Relaxed point defects in HgCd2Te3 (Cc)

Each is one defect in a periodic cell, named by the atoms that it adds and removes. Nearby atoms may have rearranged, and its site needn't be the most stable one. Unless it was free, the lattice is the bulk crystal's, which may come from another functional.

One interstitial I atom (Cd16Hg8ITe24, charge -1), loosely relaxed in r2SCAN+rVV10:
49
Lattice="-6.6579 -6.9147 7.5303 -6.6579 6.9147 7.5303 -9.311 -6.9147 -7.5294" pbc="T T T"
Hg -10.745 -7.954 -3.814
Cd -10.681 -3.516 -3.795
Te -8.011 -3.519 -2.798
Te -11.94 -5.726 -2.559
Cd -15.867 -7.776 -0.074
Cd -15.684 -3.606 -0.063
Cd -12.396 -10.243 -0.036
Cd -8.002 -3.498 0.008
Cd -12.05 -1.263 0.038
Cd -3.907 -1.067 -0.023
Hg -16.035 -12.764 0.198
Hg -11.524 -5.709 0.17
Te -9.364 -1.196 0.929
Te -13.292 -7.823 0.989
Te -8.925 -5.94 1.037
Te -5.367 -3.259 0.966
Te -13.165 -3.585 1.124
Te -3.666 1.144 1.559
Cd -17.728 -5.81 3.534
Cd -13.372 1.091 3.739
Cd -5.346 1.259 3.685
Hg -13.483 -8.071 3.813
Cd -9.252 -5.715 3.803
Cd -5.398 -3.419 3.787
Hg -9.316 -1.026 3.781
Cd -13.333 -3.554 4.031
Te -15.064 -5.811 4.393
Te -6.636 -1.037 4.648
Te -6.758 3.473 4.646
Te -18.713 -8.154 4.735
Te -10.764 -7.924 4.719
Te -18.711 -3.413 4.686
Te -10.527 -3.375 4.672
Te -14.693 -1.18 4.717
Te -10.73 1.216 4.689
Te -6.642 -5.716 4.837
Hg -15.752 -5.699 7.145
I -13.097 -4.479 7.239
Cd -14.447 -1.531 7.513
Hg -10.895 1.312 7.504
Cd -10.289 -3.361 7.557
Te -8.149 1.267 8.291
Te -7.793 5.507 8.429
Te -19.945 -5.811 8.463
Te -16.43 -3.307 8.525
Te -7.595 -3.254 8.476
Te -11.807 -1.107 8.515
Cd -16.134 -3.354 11.335
Hg -12.086 -1.1 11.326

One interstitial I atom (Cd16Hg8ITe24, charge +1), relaxed in r2SCAN+rVV10:
49
Lattice="-6.6579 -6.9147 7.5303 -6.6579 6.9147 7.5303 -9.311 -6.9147 -7.5294" pbc="T T T"
Hg -10.352 -8.051 -3.786
Te -11.915 -5.878 -2.909
Te -8.175 -3.748 -2.805
Cd -12.027 -10.277 -0.077
Hg -12.109 -5.821 -0.108
Cd -11.962 -1.12 -0.067
Cd -8.084 -3.52 0.033
Cd -15.922 -3.427 -0.047
Cd -4.029 -1.122 0.208
Te -13.533 -8.059 0.766
Te -9.39 -5.807 0.927
Te -13.255 -3.437 0.853
Te -5.397 -3.44 0.876
Te -9.323 -1.158 0.896
Te -1.263 -1.144 0.943
I -11.709 -8.048 3.228
Cd -13.144 -3.463 3.633
Cd -13.146 1.162 3.617
Cd -17.481 -10.423 3.676
Cd -17.478 -5.64 3.68
Cd -8.971 -5.607 3.701
Cd -5.242 -3.268 3.684
Hg -9.417 -1.126 3.723
Cd -5.227 1.028 3.67
Cd -8.969 3.331 3.756
Hg -14.488 -8.038 4.352
Te -18.589 -3.287 4.647
Te -6.733 -1.113 4.638
Te -18.548 -8.034 4.652
Te -6.357 -5.628 4.672
Te -10.561 -3.515 4.676
Te -14.401 -1.143 4.696
Te -10.572 1.242 4.693
Te -6.343 3.378 4.681
Te -14.848 -5.424 4.766
Te -9.622 -8.041 5.127
Cd -6.91 -1.113 7.433
Hg -6.642 -5.767 7.478
Cd -10.66 -3.456 7.491
Cd -14.603 -1.107 7.515
Hg -10.704 1.17 7.532
Hg -14.79 -5.67 7.652
Te -19.918 -5.718 8.371
Te -12.053 -5.718 8.397
Te -8.012 -3.484 8.41
Te -11.957 -1.155 8.443
Te -8.024 1.245 8.413
Te -16.022 -3.333 8.499
Hg -11.92 -1.118 11.277

One interstitial I atom (Cd16Hg8ITe24, atomic moments summing to 0.6 μB), loosely relaxed in r2SCAN+rVV10:
49
Lattice="-6.6579 -6.9147 7.5303 -6.6579 6.9147 7.5303 -9.311 -6.9147 -7.5294" pbc="T T T"
Hg -10.669 -8.009 -3.764
Cd -10.662 -3.483 -3.791
Te -7.994 -3.469 -2.836
Te -11.851 -5.736 -2.57
Cd -15.857 -7.814 -0.083
Cd -15.828 -3.615 -0.091
Cd -7.965 -3.397 -0.05
Cd -12.251 -10.214 -0.03
Cd -12.135 -1.238 -0.028
Cd -3.752 -1.186 0.038
Hg -15.978 -12.683 0.101
Hg -11.65 -5.746 0.216
Te -5.343 -3.311 0.948
Te -9.466 -1.223 0.926
Te -13.305 -7.875 1.038
Te -13.264 -3.564 1.029
Te -9.022 -5.765 1.056
Te -3.827 1.162 1.579
Cd -17.672 -5.757 3.538
Cd -13.35 1.147 3.703
Cd -5.392 -3.415 3.767
Hg -9.405 -1.045 3.772
Hg -13.453 -7.974 3.904
Cd -9.281 -5.724 3.855
Cd -13.345 -3.502 3.882
Cd -5.261 1.183 3.943
Te -15.037 -5.719 4.454
Te -6.704 -1.09 4.646
Te -6.734 3.456 4.629
Te -18.693 -8.115 4.684
Te -18.714 -3.395 4.686
Te -10.612 -3.397 4.695
Te -14.631 -1.147 4.708
Te -10.722 1.24 4.678
Te -10.729 -7.957 4.771
Te -6.637 -5.726 4.774
Hg -15.772 -5.711 7.225
I -12.912 -5.148 7.293
Cd -10.31 -3.276 7.525
Cd -14.583 -1.238 7.502
Hg -10.911 1.218 7.496
Te -8.176 1.206 8.294
Te -19.918 -5.75 8.432
Te -16.268 -3.27 8.488
Te -7.655 -3.263 8.47
Te -11.943 -1.185 8.484
Te -7.714 5.605 8.473
Cd -16.1 -3.348 11.31
Hg -12.052 -1.124 11.317
